Relaxed surfaces of Sb3Ni3Zn2CdTe6Mg6 (P3m1)

Miller indices refer to the conventional cell with roughly a = 4.2 Å, c = 30.9 Å. A slab's termination, or an adsorbate's site, needn't be the most stable one. Unless it was free, the lattice is the bulk crystal's, which may come from another functional.

A (0001) slab (2 Cd, 12 Mg, 6 Ni, 6 Sb, 12 Te and 4 Zn atoms), relaxed in RPBE with the first 34 atoms held:
42
Lattice="4.2926 0 0 0 7.435 0 0 0 45.9047" pbc="T T F"
Te 2.146 1.239 10.615
Te 0 4.957 10.615
Mg 0 2.478 12.353
Mg 2.146 6.196 12.353
Te 0 0 14.085
Te 2.146 3.717 14.085
Mg 0 2.478 15.82
Mg 2.146 6.196 15.82
Te 2.146 1.239 17.553
Te 0 4.957 17.553
Mg 0 2.478 19.287
Mg 2.146 6.196 19.287
Te 0 0 21.022
Te 2.146 3.717 21.022
Mg 0 2.478 22.752
Mg 2.146 6.196 22.752
Te 2.146 1.239 24.493
Te 0 4.957 24.493
Mg 0 2.478 26.181
Mg 2.146 6.196 26.181
Sb 0 0 28.083
Sb 2.146 3.717 28.083
Ni 0 2.478 28.885
Ni 2.146 6.196 28.885
Zn 2.146 1.239 29.762
Zn 0 4.957 29.762
Sb 0 2.478 31.495
Sb 2.146 6.196 31.495
Ni 2.146 1.239 32.367
Ni 0 4.957 32.367
Zn 0 0 33.251
Zn 2.146 3.717 33.251
Sb 2.146 1.239 34.928
Sb 0 4.957 34.928
Te 0 0.928 6.808
Mg 2.146 7.314 8.177
Mg 0 2.526 9.134
Ni 0 0.014 35.734
Ni 2.146 3.713 35.82
Cd 2.146 6.318 37.088
Cd 0 2.26 37.214
Te 2.146 3.741 38.497

A (0001) slab with H added as an adsorbate (4 Cd, 1 H, 24 Mg, 12 Ni, 12 Sb, 24 Te and 8 Zn atoms), relaxed in RPBE with the first 74 atoms held:
85
Lattice="4.2926 7.435 0 -4.2926 7.435 0 0 0 45.9047" pbc="T T F"
Te 0 0.928 5.558
Te 0 8.363 5.558
Mg -2.146 7.314 6.927
Mg 2.146 7.314 6.927
Mg 0 2.526 7.884
Mg 0 9.961 7.884
Te 0 4.957 9.365
Te -2.146 8.674 9.365
Te 2.146 8.674 9.365
Te 0 12.392 9.365
Mg 0 2.478 11.103
Mg -2.146 6.196 11.103
Mg 2.146 6.196 11.103
Mg 0 9.913 11.103
Te 0 0 12.835
Te -2.146 3.717 12.835
Te 2.146 3.717 12.835
Te 0 7.435 12.835
Mg 0 2.478 14.57
Mg -2.146 6.196 14.57
Mg 2.146 6.196 14.57
Mg 0 9.913 14.57
Te 0 4.957 16.303
Te -2.146 8.674 16.303
Te 2.146 8.674 16.303
Te 0 12.392 16.303
Mg 0 2.478 18.037
Mg -2.146 6.196 18.037
Mg 2.146 6.196 18.037
Mg 0 9.913 18.037
Te 0 0 19.772
Te -2.146 3.717 19.772
Te 2.146 3.717 19.772
Te 0 7.435 19.772
Mg 0 2.478 21.502
Mg -2.146 6.196 21.502
Mg 2.146 6.196 21.502
Mg 0 9.913 21.502
Te 0 4.957 23.243
Te -2.146 8.674 23.243
Te 2.146 8.674 23.243
Te 0 12.392 23.243
Mg 0 2.478 24.931
Mg -2.146 6.196 24.931
Mg 2.146 6.196 24.931
Mg 0 9.913 24.931
Sb 0 0 26.833
Sb -2.146 3.717 26.833
Sb 2.146 3.717 26.833
Sb 0 7.435 26.833
Ni 0 2.478 27.635
Ni -2.146 6.196 27.635
Ni 2.146 6.196 27.635
Ni 0 9.913 27.635
Zn 0 4.957 28.512
Zn -2.146 8.674 28.512
Zn 2.146 8.674 28.512
Zn 0 12.392 28.512
Sb 0 2.478 30.245
Sb -2.146 6.196 30.245
Sb 2.146 6.196 30.245
Sb 0 9.913 30.245
Ni 0 4.957 31.117
Ni -2.146 8.674 31.117
Ni 2.146 8.674 31.117
Ni 0 12.392 31.117
Zn 0 0 32.001
Zn -2.146 3.717 32.001
Zn 2.146 3.717 32.001
Zn 0 7.435 32.001
Sb 0 4.957 33.678
Sb -2.146 8.674 33.678
Sb 2.146 8.674 33.678
Sb 0 12.392 33.678
Ni -0.001 0.021 34.481
Ni -0.001 7.462 34.619
Ni -2.138 11.132 34.584
Ni 2.138 11.131 34.584
Cd -2.206 6.303 35.82
Cd 2.202 6.303 35.821
Cd -0.001 2.277 35.947
Cd -0.002 9.795 35.977
H -0.008 7.556 36.189
Te -2.127 3.78 37.27
Te 2.124 3.778 37.271

A (0001) slab (4 Cd, 24 Mg, 12 Ni, 12 Sb, 24 Te and 8 Zn atoms), relaxed in RPBE with the first 74 atoms held:
84
Lattice="4.2926 7.435 0 -4.2926 7.435 0 0 0 45.9047" pbc="T T F"
Te 0 0.928 5.558
Te 0 8.363 5.558
Mg -2.146 7.314 6.927
Mg 2.146 7.314 6.927
Mg 0 2.526 7.884
Mg 0 9.961 7.884
Te 0 4.957 9.365
Te -2.146 8.674 9.365
Te 2.146 8.674 9.365
Te 0 12.392 9.365
Mg 0 2.478 11.103
Mg -2.146 6.196 11.103
Mg 2.146 6.196 11.103
Mg 0 9.913 11.103
Te 0 0 12.835
Te -2.146 3.717 12.835
Te 2.146 3.717 12.835
Te 0 7.435 12.835
Mg 0 2.478 14.57
Mg -2.146 6.196 14.57
Mg 2.146 6.196 14.57
Mg 0 9.913 14.57
Te 0 4.957 16.303
Te -2.146 8.674 16.303
Te 2.146 8.674 16.303
Te 0 12.392 16.303
Mg 0 2.478 18.037
Mg -2.146 6.196 18.037
Mg 2.146 6.196 18.037
Mg 0 9.913 18.037
Te 0 0 19.772
Te -2.146 3.717 19.772
Te 2.146 3.717 19.772
Te 0 7.435 19.772
Mg 0 2.478 21.502
Mg -2.146 6.196 21.502
Mg 2.146 6.196 21.502
Mg 0 9.913 21.502
Te 0 4.957 23.243
Te -2.146 8.674 23.243
Te 2.146 8.674 23.243
Te 0 12.392 23.243
Mg 0 2.478 24.931
Mg -2.146 6.196 24.931
Mg 2.146 6.196 24.931
Mg 0 9.913 24.931
Sb 0 0 26.833
Sb -2.146 3.717 26.833
Sb 2.146 3.717 26.833
Sb 0 7.435 26.833
Ni 0 2.478 27.635
Ni -2.146 6.196 27.635
Ni 2.146 6.196 27.635
Ni 0 9.913 27.635
Zn 0 4.957 28.512
Zn -2.146 8.674 28.512
Zn 2.146 8.674 28.512
Zn 0 12.392 28.512
Sb 0 2.478 30.245
Sb -2.146 6.196 30.245
Sb 2.146 6.196 30.245
Sb 0 9.913 30.245
Ni 0 4.957 31.117
Ni -2.146 8.674 31.117
Ni 2.146 8.674 31.117
Ni 0 12.392 31.117
Zn 0 0 32.001
Zn -2.146 3.717 32.001
Zn 2.146 3.717 32.001
Zn 0 7.435 32.001
Sb 0 4.957 33.678
Sb -2.146 8.674 33.678
Sb 2.146 8.674 33.678
Sb 0 12.392 33.678
Ni 0 0.018 34.477
Ni 0 7.453 34.476
Ni -2.147 11.137 34.566
Ni 2.147 11.136 34.566
Cd -2.146 6.309 35.812
Cd 2.146 6.309 35.812
Cd 0 2.287 35.936
Cd 0 9.722 35.935
Te -2.146 3.758 37.243
Te 2.147 3.758 37.242
